Relaxed surfaces of Nb3SiC (Cmcm)

Miller indices refer to the conventional cell with roughly a = 3.3 Å, b = 10.6 Å, c = 8.3 Å. A slab's termination, or an adsorbate's site, needn't be the most stable one. Unless it was free, the lattice is the bulk crystal's, which may come from another functional.

A (131) slab (10 C, 30 Nb and 10 Si atoms), relaxed in r2SCAN with the first 19 atoms held:
50
Lattice="7.2223 0 0 2.3114 8.6306 0 0 0 25.7003" pbc="T T F"
C 4.911 7.29 11.041
Nb 2.734 7.662 11.38
Nb 3.024 0.535 12.01
Nb 4.777 3.135 12.11
Si 5.598 0.491 12.165
C 2.6 2.639 12.196
Si 6.823 4.788 12.228
Nb 7.645 2.144 12.283
Nb 2.175 4.743 12.382
Nb 4.777 6.247 13.013
C 2.6 6.619 13.351
Nb 7.645 6.991 13.69
Nb 3.024 8.496 14.321
Nb 2.465 2.464 14.42
C 7.511 1.969 14.507
Si 4.512 4.117 14.538
Si 5.598 8.451 14.475
Nb 5.333 1.473 14.593
Nb 7.086 4.072 14.692
Si 3.178 1.941 7.429
C 7.245 3.873 7.48
Si 4.264 6.157 7.533
Nb 0.651 1.901 7.557
Nb 2.151 4.471 7.648
Nb 5.095 3.626 7.805
Nb 6.876 5.962 8.041
Nb 2.113 7.535 8.536
C 7.205 7.955 8.655
Nb 5.078 8.324 9.008
Nb 5.325 1.149 9.618
Si 0.714 1.12 9.883
C 4.923 3.292 9.92
Nb 7.11 3.735 9.854
Si 1.88 5.458 9.947
Nb 2.749 2.811 9.966
Nb 4.479 5.408 10.092
Nb 7.05 6.904 10.763
Nb 2.487 5.563 15.401
C 7.542 5.941 15.682
Nb 5.346 6.41 16.078
Nb 7.926 7.886 16.527
Nb 7.375 1.846 16.673
Nb 3.141 0.851 16.775
C 5.281 1.311 16.923
Nb 4.76 3.366 16.895
Si 3.273 7.923 16.919
Si 2.233 3.319 17.345
Nb 7.323 4.811 17.473
C 5.282 5.188 17.886
Nb 3.289 5.625 18.075

A (150) slab (12 C, 36 Nb and 12 Si atoms), relaxed in r2SCAN:
60
Lattice="8.2886 0 0 0 9.8325 0 0 0 24.6132" pbc="T T F"
Si 2.072 8.524 7.483
Nb 0.57 6.442 7.732
Nb 3.574 6.442 7.732
C 0.084 4.358 7.804
C 4.06 4.358 7.804
Nb 6.216 4.654 7.826
Si 6.216 0.06 8.281
Nb 4.626 2.279 8.309
Nb 7.807 2.279 8.309
Nb 2.072 3.992 8.517
Si 2.072 1.456 8.764
Nb 6.216 7.395 9.217
Nb 0.388 9.329 9.296
Nb 3.756 9.329 9.296
C 0.013 7.157 9.653
C 4.131 7.157 9.653
Nb 4.57 4.995 10.062
Nb 7.862 4.995 10.062
Si 6.216 2.956 10.155
Nb 2.072 6.818 10.2
Nb 6.216 0.472 10.92
Si 2.072 4.339 11.027
Nb 0.464 2.275 11.056
Nb 3.68 2.275 11.056
C 0.014 0.17 11.413
C 4.13 0.17 11.413
Nb 4.587 7.833 11.701
Nb 7.846 7.833 11.701
Si 6.216 5.76 11.896
Nb 2.072 9.631 11.937
Nb 6.216 3.316 12.676
Si 2.072 7.187 12.717
Nb 0.443 5.114 12.912
Nb 3.702 5.114 12.912
C 4.159 2.945 13.2
C 8.274 2.945 13.2
Nb 4.608 0.84 13.557
Nb 7.825 0.84 13.557
Si 6.216 8.609 13.586
Nb 2.072 2.643 13.693
Nb 6.216 6.129 14.413
Si 2.072 0.159 14.458
Nb 0.426 7.953 14.551
Nb 3.718 7.953 14.551
C 4.157 5.79 14.96
C 8.275 5.79 14.96
Nb 4.533 3.619 15.317
Nb 7.9 3.619 15.317
Nb 2.072 5.553 15.397
Si 6.216 1.659 15.849
Nb 6.216 8.955 16.096
Nb 0.481 0.835 16.305
Nb 3.663 0.835 16.305
Si 2.072 3.055 16.332
Nb 2.072 8.293 16.787
C 4.229 8.589 16.809
C 8.204 8.589 16.809
Nb 4.714 6.505 16.881
Nb 7.719 6.505 16.881
Si 6.216 4.423 17.13
